Relaxed structures: YMnSiN

The outermost plane of Mn on both faces of a (100) film of YMnSiN was replaced by Fe, Co or Ni. The film has 16 atoms in its cell. They relaxed, at the in-plane lattice that an earlier step gave it.

A (100) film of YMnSiN, about 7 Å thick (on the ordered crystal's own axes), spin-polarized, relaxed in PBEsol:
16
Lattice="3.6048 0 0 0 8.3974 0 0 0 18.4068" pbc="T T F"
Si 1.802 6.839 6.291
Mn 0 8.349 6.427
N 1.802 5.147 6.731
Y 1.802 2.963 6.791
Mn 1.802 8.373 8.148
Y 0 5.51 8.19
N 0 3.142 8.273
Si 0 1.338 8.37
Si 1.802 7.059 10.036
N 1.802 5.255 10.134
Y 1.802 2.888 10.217
Mn 0 0.024 10.259
Y 0 5.434 11.615
N 0 3.25 11.676
Mn 1.802 0.048 11.98
Si 0 1.558 12.116

A (100) film of YMnSiN, about 7 Å thick (on the ordered crystal's own axes), with Fe for the outermost Mn, spin-polarized, relaxed in PBEsol:
16
Lattice="3.6048 0 0 0 8.3974 0 0 0 18.8243" pbc="T T F"
Si 1.802 6.873 6.5
Fe 0 8.285 6.795
N 1.802 5.179 6.942
Y 1.802 2.984 6.953
Y 0 5.514 8.407
Mn 1.802 8.376 8.412
Si 0 1.376 8.544
N 0 3.164 8.461
Si 1.802 7.022 10.28
Mn 0 0.021 10.412
Y 1.802 2.884 10.417
N 1.802 5.233 10.363
N 0 3.219 11.882
Y 0 5.414 11.872
Fe 1.802 0.112 12.029
Si 0 1.525 12.324

A (100) film of YMnSiN, about 7 Å thick (on the ordered crystal's own axes), with Co for the outermost Mn, spin-polarized, relaxed in PBEsol:
16
Lattice="3.6048 0 0 0 8.3974 0 0 0 18.8243" pbc="T T F"
Si 1.802 6.874 6.482
Co 0 8.222 6.819
N 1.802 5.176 6.923
Y 1.802 2.976 6.966
N 0 3.149 8.444
Y 0 5.523 8.4
Mn 1.802 8.354 8.384
Si 0 1.345 8.549
Si 1.802 7.052 10.275
Mn 0 0.043 10.441
Y 1.802 2.874 10.424
N 1.802 5.248 10.38
N 0 3.222 11.901
Y 0 5.422 11.858
Co 1.802 0.175 12.005
Si 0 1.523 12.342

A (100) film of YMnSiN, about 7 Å thick (on the ordered crystal's own axes), with Ni for the outermost Mn, spin-polarized, relaxed in PBEsol:
16
Lattice="3.6048 0 0 0 8.3974 0 0 0 18.8243" pbc="T T F"
Si 1.802 6.954 6.576
Ni 0 8.275 6.732
N 1.802 5.234 6.935
Y 1.802 3.047 6.97
N 0 3.177 8.421
Y 0 5.558 8.424
Si 0 1.362 8.472
Mn 1.802 8.396 8.481
Mn 0 0.001 10.344
Y 1.802 2.839 10.4
N 1.802 5.221 10.404
Si 1.802 7.035 10.352
N 0 3.164 11.89
Y 0 5.35 11.854
Ni 1.802 0.123 12.093
Si 0 1.444 12.248
